Relaxed crystal structures

Ga2NbO5 (P21/m), relaxed in r2SCAN:
{"group": "P2_1/m", "cell": {"a": 5.167, "b": 3.081, "c": 11.759, "beta": 92.35}, "sites": [["Ga", "2e", 0.0645, 0.25, 0.1181], ["Ga", "2e", 0.4354, 0.25, 0.8802], ["Nb", "2e", 0.7336, 0.25, 0.4947], ["O", "2e", 0.0856, 0.25, 0.4185], ["O", "2e", 0.091, 0.25, 0.8218], ["O", "2e", 0.4081, 0.25, 0.178], ["O", "2e", 0.4191, 0.25, 0.6005], ["O", "2e", 0.7509, 0.25, 0.9998]]}

Ga2NbO5 (P-1), relaxed in r2SCAN:
{"group": "P-1", "cell": {"a": 11.728, "b": 6.002, "c": 10.722, "alpha": 90.13, "beta": 99.51, "gamma": 89.99}, "sites": [["Nb", "2i", 0.0001, 0.2282, -0.0005], ["Nb", "2i", 0.4996, 0.2232, 0.9991], ["Nb", "2i", 0.4117, 0.02, 0.6749], ["Nb", "2i", 0.4129, 0.4902, 0.6877], ["Ga", "2i", 0.1375, 0.2516, 0.5938], ["Ga", "2i", 0.145, 0.7498, 0.5996], ["Ga", "2i", 0.2687, 0.0001, 0.0984], ["Ga", "2i", 0.2608, 0.5001, 0.0897], ["Ga", "2i", 0.325, 0.253, 0.3806], ["Ga", "2i", 0.3178, 0.745, 0.3868], ["Ga", "2i", 0.0834, 0.001, 0.3056], ["Ga", "2i", 0.0826, 0.498, 0.3007], ["O", "2i", 0.1486, 0.2506, 0.4213], ["O", "2i", 0.1503, 0.749, 0.4234], ["O", "2i", 0.2519, 0.0013, 0.2656], ["O", "2i", 0.2506, 0.4976, 0.262], ["O", "2i", 0.3581, 0.0024, 0.4931], ["O", "2i", 0.3583, 0.4955, 0.4973], ["O", "2i", 0.0404, 0.2456, 0.1875], ["O", "2i", 0.0415, 0.7532, 0.1894], ["O", "2i", 0.2842, 0.2534, 0.6853], ["O", "2i", 0.294, 0.7515, 0.6832], ["O", "2i", 0.1301, -0.0005, 0.9954], ["O", "2i", 0.1153, 0.5002, 0.9998], ["O", "2i", 0.0639, -0.0014, 0.6321], ["O", "2i", 0.0634, 0.5031, 0.6339], ["O", "2i", 0.3423, 0.2507, 0.056], ["O", "2i", 0.3434, 0.7491, 0.0582], ["O", "2i", 0.4753, 0.2483, 0.3291], ["O", "2i", 0.4648, 0.7458, 0.33], ["O", "2i", 0.4414, -0.0075, 0.8596], ["O", "2i", 0.4505, 0.5014, 0.8739]]}

Ga2NbO5 (Pna21), relaxed in r2SCAN:
{"group": "Pna2_1", "cell": {"a": 5.01, "b": 5.639, "c": 26.703}, "sites": [["Ga", "4a", 0.253, 0.9248, 0.0451], ["Ga", "4a", 0.2725, 0.4171, 0.454], ["Nb", "4a", 0.251, 0.432, 0.1281], ["Ga", "4a", 0.2576, 0.9127, 0.2153], ["Nb", "4a", 0.2611, 0.4276, 0.2987], ["Ga", "4a", 0.2668, 0.9061, 0.3868], ["O", "4a", 0.5704, 0.3564, 0.0864], ["O", "4a", 0.0974, 0.6349, 0.0766], ["O", "4a", 0.9201, 0.3691, 0.1643], ["O", "4a", 0.434, 0.6344, 0.1709], ["O", "4a", 0.0935, 0.6357, 0.2497], ["O", "4a", 0.5848, 0.3625, 0.2568], ["O", "4a", 0.9312, 0.369, 0.3354], ["O", "4a", 0.4397, 0.6259, 0.3426], ["O", "4a", 0.089, 0.6493, 0.4214], ["O", "4a", 0.6163, 0.3659, 0.4312]]}

Ga2NbO5 (P-1), relaxed in r2SCAN:
{"group": "P-1", "cell": {"a": 7.58, "b": 8.516, "c": 5.972, "alpha": 92.27, "beta": 101.67, "gamma": 104.32}, "sites": [["Ga", "2i", 0.329, 0.6867, 0.468], ["Nb", "2i", 0.2817, 0.706, 0.9573], ["Ga", "2i", 0.1124, 0.3866, 0.63], ["Nb", "2i", 0.1195, 0.9023, 0.1551], ["Ga", "2i", 0.2993, 0.0777, 0.6907], ["Ga", "2i", 0.2974, 0.3383, 0.1783], ["O", "2i", 0.102, 0.1467, 0.1146], ["O", "2i", 0.1068, 0.661, 0.1907], ["O", "2i", 0.2733, 0.4608, 0.935], ["O", "2i", 0.2877, 0.9451, 0.9247], ["O", "2i", 0.0981, 0.1639, 0.653], ["O", "2i", 0.1156, 0.6335, 0.6387], ["O", "2i", 0.288, 0.4535, 0.4407], ["O", "2i", 0.2963, 0.9381, 0.4471], ["O", "2i", 0.5086, 0.2613, 0.2389], ["O", "2i", 0.5172, 0.2481, 0.7553]]}

Ga2NbO5 (P-1), relaxed in r2SCAN:
{"group": "P-1", "cell": {"a": 7.795, "b": 4.938, "c": 10.793, "alpha": 90.81, "beta": 90.26, "gamma": 71.15}, "sites": [["Nb", "2i", 0.2121, 0.3969, -0.0105], ["Nb", "2i", 0.3833, 0.8247, 0.2165], ["Ga", "2i", -0.012, -0.0075, 0.2143], ["Ga", "2i", 0.6058, 0.2057, 0.2128], ["Ga", "2i", 0.2083, 0.4208, 0.3941], ["Ga", "2i", 0.7903, 0.6089, 0.383], ["O", "2i", -0.0045, 0.3304, 0.0881], ["O", "2i", 0.1983, 0.732, 0.1156], ["O", "2i", 0.7936, 0.9243, 0.1128], ["O", "2i", 0.3973, 0.1437, 0.1102], ["O", "2i", 0.5972, 0.5391, 0.1063], ["O", "2i", -0.0004, 0.681, 0.3251], ["O", "2i", 0.1915, 0.0769, 0.3102], ["O", "2i", 0.7996, 0.2657, 0.3021], ["O", "2i", 0.411, 0.478, 0.3122], ["O", "2i", 0.5857, 0.8846, 0.3097]]}

Ga2NbO5 (Pca21), relaxed in r2SCAN:
{"group": "Pca2_1", "cell": {"a": 5.004, "b": 5.588, "c": 26.711}, "sites": [["Ga", "4a", -0.0032, 0.6887, 0.0434], ["Ga", "4a", 0.0193, 0.1793, 0.4559], ["Nb", "4a", -0.0147, 0.1874, 0.127], ["Ga", "4a", -0.0029, 0.6651, 0.2148], ["Nb", "4a", 0.0004, 0.1799, 0.2986], ["Ga", "4a", 0.0076, 0.6635, 0.3873], ["O", "4a", 0.3048, 0.102, 0.0866], ["O", "4a", 0.8422, 0.3914, 0.0735], ["O", "4a", 0.6574, 0.1192, 0.1637], ["O", "4a", 0.1739, 0.3868, 0.17], ["O", "4a", 0.8326, 0.3875, 0.2494], ["O", "4a", 0.3241, 0.1108, 0.2567], ["O", "4a", 0.6718, 0.1189, 0.3359], ["O", "4a", 0.1854, 0.3722, 0.3427], ["O", "4a", 0.8303, 0.4019, 0.4206], ["O", "4a", 0.3657, 0.1119, 0.4352]]}

Ga2NbO5 (Pc), relaxed in r2SCAN:
{"group": "Pc", "cell": {"a": 26.81, "b": 5.627, "c": 4.998, "beta": 89.68}, "sites": [["Ga", "2a", 0.0453, 0.678, 0.25], ["Ga", "2a", 0.795, 0.1697, 0.266], ["Ga", "2a", 0.8855, 0.1681, 0.2182], ["Ga", "2a", 0.9548, 0.6697, 0.2129], ["Ga", "2a", 0.2152, 0.6639, 0.2492], ["Ga", "2a", 0.3858, 0.6634, 0.2532], ["Ga", "2a", 0.5564, 0.6632, 0.2572], ["Ga", "2a", 0.7276, 0.6579, 0.2616], ["Nb", "2a", 0.1282, 0.1836, 0.2442], ["Nb", "2a", 0.2987, 0.1805, 0.2523], ["Nb", "2a", 0.4693, 0.1803, 0.2564], ["Nb", "2a", 0.6396, 0.1785, 0.2585], ["O", "2a", 0.0866, 0.1051, 0.5646], ["O", "2a", 0.0764, 0.3859, 0.0931], ["O", "2a", 0.1642, 0.1187, 0.9126], ["O", "2a", 0.1707, 0.3852, 0.4282], ["O", "2a", 0.2493, 0.3852, 0.0846], ["O", "2a", 0.2566, 0.1124, 0.5736], ["O", "2a", 0.3347, 0.1174, 0.9185], ["O", "2a", 0.3417, 0.3834, 0.4295], ["O", "2a", 0.42, 0.3851, 0.0879], ["O", "2a", 0.4272, 0.1125, 0.578], ["O", "2a", 0.5053, 0.1175, 0.9226], ["O", "2a", 0.5123, 0.3833, 0.4332], ["O", "2a", 0.5907, 0.386, 0.0915], ["O", "2a", 0.5977, 0.1119, 0.5834], ["O", "2a", 0.6763, 0.1186, 0.9275], ["O", "2a", 0.6833, 0.3757, 0.4374], ["O", "2a", 0.7618, 0.4, 0.0833], ["O", "2a", 0.7723, 0.1151, 0.6106], ["O", "2a", 0.9144, 0.1128, 0.8764], ["O", "2a", 0.9352, 0.377, 0.3613]]}

Ga2NbO5 (Cc), relaxed in r2SCAN:
{"group": "Cc", "cell": {"a": 5.628, "b": 26.756, "c": 10.029, "beta": 90.68}, "sites": [["Ga", "4a", 0, 0.0439, 0], ["Ga", "4a", 0.0018, 0.2081, 0.007], ["Ga", "4a", 0.0139, 0.0465, 0.4943], ["Ga", "4a", 0.0195, 0.3819, 0.9995], ["Ga", "4a", 0.3417, 0.0437, 0.743], ["Ga", "4a", 0.3453, 0.206, 0.7454], ["Ga", "4a", 0.3533, 0.0465, 0.2565], ["Ga", "4a", 0.3547, 0.3799, 0.7518], ["Nb", "4a", 0.0017, 0.2108, 0.4951], ["Nb", "4a", 0.0016, 0.3794, 0.4992], ["Nb", "4a", 0.3461, 0.3755, 0.2473], ["Nb", "4a", 0.355, 0.2047, 0.2568], ["O", "4a", 0.054, 0.2454, 0.8368], ["O", "4a", 0.0591, 0.0724, 0.8267], ["O", "4a", 0.0632, 0.3416, 0.1659], ["O", "4a", 0.0644, 0.2479, 0.3364], ["O", "4a", 0.0673, 0.3376, 0.663], ["O", "4a", 0.0682, 0.167, 0.6641], ["O", "4a", 0.069, 0.1687, 0.1658], ["O", "4a", 0.07, 0.0726, 0.326], ["O", "4a", 0.0706, 0.4195, 0.3423], ["O", "4a", 0.0842, 0.4158, 0.8374], ["O", "4a", 0.2864, 0.2472, 0.0856], ["O", "4a", 0.2859, 0.4159, 0.5868], ["O", "4a", 0.2859, 0.4185, 0.0912], ["O", "4a", 0.2883, 0.2451, 0.5864], ["O", "4a", 0.2926, 0.0722, 0.0774], ["O", "4a", 0.2963, 0.0721, 0.5759], ["O", "4a", 0.2959, 0.3396, 0.4137], ["O", "4a", 0.2988, 0.1677, 0.4135], ["O", "4a", 0.3047, 0.1673, 0.912], ["O", "4a", 0.3115, 0.339, 0.9169]]}

Ga2NbO5 (Cc), relaxed in r2SCAN:
{"group": "Cc", "cell": {"a": 26.699, "b": 5.637, "c": 5.012, "beta": 89.67}, "sites": [["Ga", "4a", 0.0451, 0.6744, 0.253], ["Ga", "4a", 0.4538, 0.1669, 0.2602], ["Nb", "4a", 0.1281, 0.182, 0.2488], ["Ga", "4a", 0.2152, 0.6626, 0.2529], ["Nb", "4a", 0.2986, 0.1775, 0.2537], ["Ga", "4a", 0.3867, 0.6559, 0.2566], ["O", "4a", 0.0862, 0.1064, 0.5691], ["O", "4a", 0.0767, 0.3855, 0.0968], ["O", "4a", 0.1642, 0.1192, 0.9167], ["O", "4a", 0.1708, 0.3844, 0.4304], ["O", "4a", 0.2496, 0.3857, 0.0875], ["O", "4a", 0.2567, 0.1127, 0.5787], ["O", "4a", 0.3354, 0.119, 0.9226], ["O", "4a", 0.3426, 0.3761, 0.4306], ["O", "4a", 0.4214, 0.3994, 0.0774], ["O", "4a", 0.4309, 0.1155, 0.6046]]}

Ga2NbO5 (P1), relaxed in r2SCAN:
{"group": "P1", "cell": {"a": 13.665, "b": 5.62, "c": 10.016, "alpha": 89.94, "beta": 89.69, "gamma": 78.03}, "sites": [["Ga", "1a", 0.091, 0.6245, 0.125], ["Ga", "1a", 0.0898, 0.2704, 0.3787], ["Ga", "1a", 0.0934, 0.609, 0.6318], ["Ga", "1a", 0.0919, 0.2795, 0.8747], ["Ga", "1a", 0.9105, 0.697, 0.1356], ["Ga", "1a", 0.9077, 0.3637, 0.3801], ["Ga", "1a", 0.9123, 0.7017, 0.6199], ["Ga", "1a", 0.9123, 0.3598, 0.8842], ["Nb", "1a", 0.2516, 0.0446, 0.1146], ["Nb", "1a", 0.2495, 0.6926, 0.3725], ["Nb", "1a", 0.2511, 0.0268, 0.6345], ["Ga", "1a", 0.2503, 0.6771, 0.8791], ["Ga", "1a", 0.416, 0.4442, 0.1201], ["Ga", "1a", 0.4151, 0.1256, 0.378], ["Ga", "1a", 0.4147, 0.4459, 0.6283], ["Ga", "1a", 0.4153, 0.1261, 0.8788], ["Nb", "1a", 0.5852, 0.8797, 0.1365], ["Nb", "1a", 0.5877, 0.5109, 0.3784], ["Nb", "1a", 0.5869, 0.8735, 0.6232], ["Nb", "1a", 0.5851, 0.5193, 0.8751], ["Ga", "1a", 0.7635, 0.2797, 0.1341], ["Ga", "1a", 0.7682, 0.9476, 0.3787], ["Ga", "1a", 0.7659, 0.2736, 0.6245], ["Nb", "1a", 0.7662, 0.9391, 0.8793], ["O", "1a", 0.1445, 0.3021, 0.0502], ["O", "1a", 0.1482, 0.5309, 0.2985], ["O", "1a", 0.1497, 0.2934, 0.5496], ["O", "1a", 0.1482, 0.5296, 0.8002], ["O", "1a", 0.1687, 0.012, 0.2835], ["O", "1a", 0.1655, 0.7992, 0.5326], ["O", "1a", 0.1659, 0.0092, 0.7874], ["O", "1a", 0.1718, 0.7974, 0.0383], ["O", "1a", 0.3233, 0.9442, 0.4608], ["O", "1a", 0.3211, 0.7055, 0.709], ["O", "1a", 0.3263, 0.9353, 0.9583], ["O", "1a", 0.3256, 0.711, 0.2099], ["O", "1a", 0.3374, 0.2002, 0.215], ["O", "1a", 0.3372, 0.4385, 0.4613], ["O", "1a", 0.3392, 0.2035, 0.7106], ["O", "1a", 0.3368, 0.4157, 0.9665], ["O", "1a", 0.4982, 0.1253, 0.0422], ["O", "1a", 0.4941, 0.3588, 0.2902], ["O", "1a", 0.4941, 0.1314, 0.5421], ["O", "1a", 0.4955, 0.3577, 0.7915], ["O", "1a", 0.5076, 0.8549, 0.2946], ["O", "1a", 0.5084, 0.6229, 0.5434], ["O", "1a", 0.5106, 0.8523, 0.7934], ["O", "1a", 0.511, 0.6216, 0.0412], ["O", "1a", 0.6652, 0.7761, 0.464], ["O", "1a", 0.6678, 0.5418, 0.7146], ["O", "1a", 0.6685, 0.7815, 0.9638], ["O", "1a", 0.6643, 0.5434, 0.2151], ["O", "1a", 0.6817, 0.0289, 0.2131], ["O", "1a", 0.6795, 0.272, 0.4649], ["O", "1a", 0.6788, 0.0338, 0.7167], ["O", "1a", 0.6825, 0.2775, 0.965], ["O", "1a", 0.8395, 0.9675, 0.0383], ["O", "1a", 0.8379, 0.1716, 0.2884], ["O", "1a", 0.8362, 0.9714, 0.5418], ["O", "1a", 0.8359, 0.1795, 0.7914], ["O", "1a", 0.857, 0.674, 0.3033], ["O", "1a", 0.8583, 0.4462, 0.552], ["O", "1a", 0.8596, 0.6765, 0.8004], ["O", "1a", 0.8558, 0.4503, 0.051]]}

Ga2NbO5 (P1), relaxed in r2SCAN:
{"group": "P1", "cell": {"a": 13.658, "b": 7.544, "c": 10.015, "alpha": 48.21, "beta": 89.67, "gamma": 80.88}, "sites": [["Ga", "1a", 0.091, 0.6245, 0.813], ["Ga", "1a", 0.0894, 0.6266, 0.3231], ["Ga", "1a", 0.0859, 0.2779, 0.2402], ["Ga", "1a", 0.0924, 0.2878, 0.7368], ["Ga", "1a", 0.9099, 0.7068, 0.7829], ["Ga", "1a", 0.909, 0.7123, 0.2667], ["Ga", "1a", 0.9045, 0.3853, 0.1905], ["Ga", "1a", 0.912, 0.3545, 0.7096], ["Nb", "1a", 0.2519, 0.0428, 0.1139], ["Nb", "1a", 0.2492, 0.0485, 0.5953], ["Nb", "1a", 0.2461, 0.6997, 0.0273], ["Ga", "1a", 0.2466, 0.6953, 0.531], ["Ga", "1a", 0.4136, 0.4592, 0.8931], ["Ga", "1a", 0.4135, 0.46, 0.4001], ["Ga", "1a", 0.4193, 0.1326, 0.3126], ["Ga", "1a", 0.4081, 0.1506, 0.8065], ["Nb", "1a", 0.5822, 0.894, 0.6919], ["Nb", "1a", 0.5855, 0.8868, 0.1819], ["Nb", "1a", 0.5873, 0.5269, 0.1162], ["Nb", "1a", 0.5832, 0.5285, 0.6147], ["Ga", "1a", 0.763, 0.2851, 0.9832], ["Ga", "1a", 0.7617, 0.2901, 0.4926], ["Ga", "1a", 0.7649, 0.9626, 0.8993], ["Nb", "1a", 0.7664, 0.9433, 0.4096], ["O", "1a", 0.1464, 0.303, 0.9039], ["O", "1a", 0.1445, 0.3121, 0.3942], ["O", "1a", 0.1458, 0.5382, 0.0321], ["O", "1a", 0.1459, 0.5404, 0.5328], ["O", "1a", 0.1653, 0.0186, 0.2805], ["O", "1a", 0.1666, 0.0199, 0.7785], ["O", "1a", 0.1639, 0.8092, 0.1318], ["O", "1a", 0.1693, 0.8077, 0.6359], ["O", "1a", 0.3214, 0.952, 0.988], ["O", "1a", 0.3247, 0.9639, 0.48], ["O", "1a", 0.3202, 0.7208, 0.3505], ["O", "1a", 0.323, 0.7225, 0.8523], ["O", "1a", 0.3367, 0.2202, 0.1078], ["O", "1a", 0.3357, 0.2137, 0.6054], ["O", "1a", 0.336, 0.4497, 0.2402], ["O", "1a", 0.3356, 0.4418, 0.7455], ["O", "1a", 0.4932, 0.1417, 0.9741], ["O", "1a", 0.4952, 0.1442, 0.472], ["O", "1a", 0.4933, 0.3751, 0.1061], ["O", "1a", 0.4936, 0.3686, 0.6079], ["O", "1a", 0.5055, 0.8709, 0.8618], ["O", "1a", 0.509, 0.8648, 0.3618], ["O", "1a", 0.5082, 0.6344, 0.228], ["O", "1a", 0.5081, 0.6392, 0.7244], ["O", "1a", 0.6645, 0.7891, 0.0707], ["O", "1a", 0.6657, 0.7949, 0.5683], ["O", "1a", 0.6654, 0.5574, 0.44], ["O", "1a", 0.6634, 0.5551, 0.9386], ["O", "1a", 0.6778, 0.0451, 0.1961], ["O", "1a", 0.68, 0.0419, 0.6937], ["O", "1a", 0.6807, 0.2846, 0.326], ["O", "1a", 0.6776, 0.2905, 0.8213], ["O", "1a", 0.838, 0.9777, 0.5515], ["O", "1a", 0.8352, 0.9841, 0.0506], ["O", "1a", 0.833, 0.1887, 0.1981], ["O", "1a", 0.8367, 0.1837, 0.6999], ["O", "1a", 0.855, 0.6893, 0.9598], ["O", "1a", 0.8587, 0.6821, 0.4619], ["O", "1a", 0.8544, 0.4565, 0.3265], ["O", "1a", 0.8548, 0.463, 0.8206]]}

Ga2NbO5 (Cc), relaxed in HSE06:
{"group": "Cc", "cell": {"a": 26.705, "b": 5.64, "c": 5.006, "beta": 89.88}, "sites": [["Ga", "4a", 0.0451, 0.6739, 0.253], ["Ga", "4a", 0.4531, 0.1666, 0.2592], ["Nb", "4a", 0.1277, 0.1801, 0.2495], ["Ga", "4a", 0.2149, 0.6632, 0.2522], ["Nb", "4a", 0.2978, 0.1763, 0.253], ["Ga", "4a", 0.386, 0.6564, 0.2547], ["O", "4a", 0.086, 0.1065, 0.5683], ["O", "4a", 0.0767, 0.3836, 0.0986], ["O", "4a", 0.1633, 0.1196, 0.9181], ["O", "4a", 0.1702, 0.3813, 0.4289], ["O", "4a", 0.2489, 0.3845, 0.0885], ["O", "4a", 0.2563, 0.1126, 0.5773], ["O", "4a", 0.3341, 0.1189, 0.9236], ["O", "4a", 0.3415, 0.3732, 0.4289], ["O", "4a", 0.4202, 0.3985, 0.0772], ["O", "4a", 0.4304, 0.1164, 0.604]]}

Ga2NbO5 (P-1), relaxed in HSE06:
{"group": "P-1", "cell": {"a": 11.745, "b": 5.977, "c": 10.717, "alpha": 90.16, "beta": 99.69, "gamma": 89.99}, "sites": [["Nb", "2i", 0, 0.2274, -0.0005], ["Nb", "2i", 0.4999, 0.2209, 0.9998], ["Nb", "2i", 0.4119, 0.0193, 0.6741], ["Nb", "2i", 0.4131, 0.4922, 0.6877], ["Ga", "2i", 0.1383, 0.2518, 0.5935], ["Ga", "2i", 0.1454, 0.7499, 0.5994], ["Ga", "2i", 0.269, 0, 0.0981], ["Ga", "2i", 0.2609, 0.5, 0.0887], ["Ga", "2i", 0.3253, 0.2531, 0.38], ["Ga", "2i", 0.3179, 0.7446, 0.3861], ["Ga", "2i", 0.0828, 0.0008, 0.3054], ["Ga", "2i", 0.082, 0.4981, 0.3002], ["O", "2i", 0.1481, 0.2507, 0.4207], ["O", "2i", 0.1502, 0.7489, 0.4229], ["O", "2i", 0.2524, 0.0008, 0.2653], ["O", "2i", 0.251, 0.4977, 0.2614], ["O", "2i", 0.358, 0.002, 0.4933], ["O", "2i", 0.3582, 0.4956, 0.4974], ["O", "2i", 0.0399, 0.2453, 0.187], ["O", "2i", 0.041, 0.7533, 0.1889], ["O", "2i", 0.2858, 0.2535, 0.684], ["O", "2i", 0.2945, 0.7521, 0.6829], ["O", "2i", 0.1292, -0.0004, 0.9967], ["O", "2i", 0.1145, 0.5, 1.0006], ["O", "2i", 0.0647, -0.001, 0.6322], ["O", "2i", 0.0642, 0.5029, 0.6342], ["O", "2i", 0.3426, 0.2503, 0.0553], ["O", "2i", 0.3432, 0.7493, 0.0566], ["O", "2i", 0.4754, 0.2472, 0.3293], ["O", "2i", 0.466, 0.7455, 0.3308], ["O", "2i", 0.4415, -0.0047, 0.8591], ["O", "2i", 0.4508, 0.4995, 0.873]]}

Ga2NbO5 (P-1), relaxed in r2SCAN:
{"group": "P-1", "cell": {"a": 5.989, "b": 9.091, "c": 9.747, "alpha": 81.17, "beta": 90, "gamma": 80.52}, "sites": [["Ga", "2i", 0.0927, 0.1276, 0.0613], ["Ga", "2i", 0.1518, 0.8921, 0.618], ["Ga", "2i", 0.1698, 0.8203, 0.2698], ["Ga", "2i", 0.3318, 0.1726, 0.7325], ["Ga", "2i", 0.3471, 0.1116, 0.3816], ["Ga", "2i", 0.4068, 0.871, 0.9403], ["Nb", "2i", 0.019, 0.5314, 0.6486], ["Nb", "2i", 0.2505, 0.4965, 0.0142], ["Nb", "2i", 0.4653, 0.5313, 0.6486], ["O", "2i", 0.0379, 0.3472, 0.0083], ["O", "2i", 0.055, 0.2952, 0.6957], ["O", "2i", 0.0605, 0.2506, 0.3905], ["O", "2i", 0.1369, 0.9531, 0.4014], ["O", "2i", 0.1507, 0.8961, 0.0808], ["O", "2i", 0.1549, 0.8834, 0.8142], ["O", "2i", 0.2439, 0.5243, 0.8035], ["O", "2i", 0.2502, 0.4992, 0.4892], ["O", "2i", 0.2559, 0.4762, 0.2162], ["O", "2i", 0.3462, 0.1181, 0.186], ["O", "2i", 0.3491, 0.1022, 0.9213], ["O", "2i", 0.3638, 0.0457, 0.5972], ["O", "2i", 0.4359, 0.749, 0.6095], ["O", "2i", 0.4524, 0.705, 0.304], ["O", "2i", 0.4617, 0.6523, 0.9923]]}
